Relaxed crystal structures

SiB4O8 (C2), relaxed in r2SCAN:
{"group": "C2", "cell": {"a": 12.905, "b": 4.163, "c": 4.727, "beta": 112.01}, "sites": [["Si", "2a", 0, 0, 0], ["B", "4c", 0.1988, 0.7265, 0.3476], ["B", "4c", 0.1952, 0.2166, 0.0401], ["O", "4c", 0.2411, 0.8828, 0.1201], ["O", "4c", 0.2288, 0.3802, 0.3522], ["O", "4c", 0.0862, 0.7854, 0.2746], ["O", "4c", 0.0805, 0.2168, 0.8806]]}

SiB4O8 (C2), relaxed in r2SCAN:
{"group": "C2", "cell": {"a": 12.265, "b": 4.131, "c": 4.438, "beta": 110.47}, "sites": [["Si", "2a", 0, 0, 0], ["B", "4c", 0.1899, 0.6981, 0.8644], ["B", "4c", 0.1879, 0.1876, 0.5176], ["O", "4c", 0.2176, 0.8369, 0.5881], ["O", "4c", 0.2108, 0.3394, 0.8438], ["O", "4c", 0.0821, 0.775, 0.8703], ["O", "4c", 0.0783, 0.2287, 0.2936]]}

GeB4O8 (C2), relaxed in r2SCAN:
{"group": "C2", "cell": {"a": 13.191, "b": 4.153, "c": 4.698, "beta": 111.12}, "sites": [["Ge", "2a", 0, 0, 0], ["B", "4c", 0.1982, 0.7168, 0.3504], ["B", "4c", 0.1966, 0.2109, 0.0402], ["O", "4c", 0.2357, 0.8708, 0.1122], ["O", "4c", 0.2279, 0.3691, 0.3535], ["O", "4c", 0.0892, 0.7711, 0.2973], ["O", "4c", 0.086, 0.232, 0.8717]]}

SiB4O8 (Pba2), relaxed in r2SCAN:
{"group": "Pba2", "cell": {"a": 11.929, "b": 4.726, "c": 4.157}, "sites": [["Si", "2a", 0, 0, 0], ["B", "4c", 0.1933, 0.1855, 0.7254], ["B", "4c", 0.2008, 0.8826, 0.2164], ["O", "4c", 0.2435, 0.9234, 0.8807], ["O", "4c", 0.2272, 0.1665, 0.3804], ["O", "4c", 0.0791, 0.203, 0.7816], ["O", "4c", 0.0874, 0.8189, 0.2213]]}

Al4SiO8 (F-43m), relaxed in r2SCAN:
{"group": "F-43m", "cell": {"a": 7.825}, "sites": [["Si", "4a", 0, 0, 0], ["Al", "16e", 0.616, 0.616, 0.616], ["O", "16e", 0.385, 0.385, 0.385], ["O", "16e", 0.8737, 0.8737, 0.8737]]}

SiB4O8 (I-4), relaxed in r2SCAN:
{"group": "I-4", "cell": {"a": 8.976, "c": 4.34}, "sites": [["Si", "2a", 0, 0, 0], ["B", "8g", 0.1922, 0.2075, 0.6913], ["O", "8g", 0.1995, 0.2357, 0.38], ["O", "8g", 0.0748, 0.127, 0.7894]]}

SiB4O8 (P4322), relaxed in r2SCAN:
{"group": "P4_322", "cell": {"a": 6.189, "c": 21.51}, "sites": [["Si", "4a", 0, 0.7381, 0], ["B", "8d", 0.3, 0.8857, 0.0765], ["B", "8d", 0.0703, 0.5937, 0.114], ["O", "8d", 0.2063, 0.8865, 0.0187], ["O", "8d", 0.9479, 0.5909, 0.0608], ["O", "8d", 0.2351, 0.741, 0.1213], ["O", "8d", 0.456, 0.0352, 0.0879]]}
